Relaxed surfaces of PdGe (Pnma)

Miller indices refer to the conventional cell with roughly a = 5.8 Å, b = 3.5 Å, c = 6.3 Å. A slab's termination, or an adsorbate's site, needn't be the most stable one. Unless it was free, the lattice is the bulk crystal's, which may come from another functional.

A (011) slab with H added as an adsorbate (Ge12HPd12), relaxed in RPBE with the first 14 atoms held:
25
Lattice="5.9112 0 0 0 7.346 0 0 0 22.5877" pbc="T T F"
Ge 4.002 0.752 6.015
Ge 4.865 4.425 6.015
Pd 5.882 2.21 6.918
Pd 2.985 5.883 6.918
Pd 3.026 2.957 7.119
Pd 5.841 6.63 7.119
Ge 1.861 0.766 7.814
Ge 1.095 4.439 7.814
Ge 4.772 2.812 9.093
Ge 4.095 6.485 9.093
Pd 0.027 0.65 9.904
Pd 2.928 4.323 9.904
Pd 2.983 1.271 10.184
Pd 5.884 4.944 10.184
Ge 1.145 2.796 10.979
Ge 1.822 6.45 10.989
Ge 4.796 1.146 12.301
Ge 4.019 4.814 12.283
Pd 0.053 6.299 12.935
Pd 2.859 2.638 12.993
Pd 0.022 3.379 13.14
Pd 2.918 7.028 13.178
Ge 1.039 1.142 14.031
Ge 1.883 4.838 14.089
H 0.667 1.168 15.554

A (011) slab with H added as an adsorbate (Ge12HPd12), relaxed in RPBE with the first 14 atoms held:
25
Lattice="5.9112 0 0 0 7.346 0 0 0 22.5877" pbc="T T F"
Ge 4.002 0.752 6.015
Ge 4.865 4.425 6.015
Pd 5.882 2.21 6.918
Pd 2.985 5.883 6.918
Pd 3.026 2.957 7.119
Pd 5.841 6.63 7.119
Ge 1.861 0.766 7.814
Ge 1.095 4.439 7.814
Ge 4.772 2.812 9.093
Ge 4.095 6.485 9.093
Pd 0.027 0.65 9.904
Pd 2.928 4.323 9.904
Pd 2.983 1.271 10.184
Pd 5.884 4.944 10.184
Ge 1.144 2.79 11.034
Ge 1.804 6.462 11.034
Ge 4.064 4.812 12.199
Ge 4.856 1.151 12.297
Pd 2.923 2.638 12.96
Pd 0.058 6.312 13.024
Pd 0.056 3.394 13.237
Pd 2.958 7.027 13.176
Ge 1.109 1.164 14.079
H 0.24 4.911 14.232
Ge 2.195 4.798 14.341
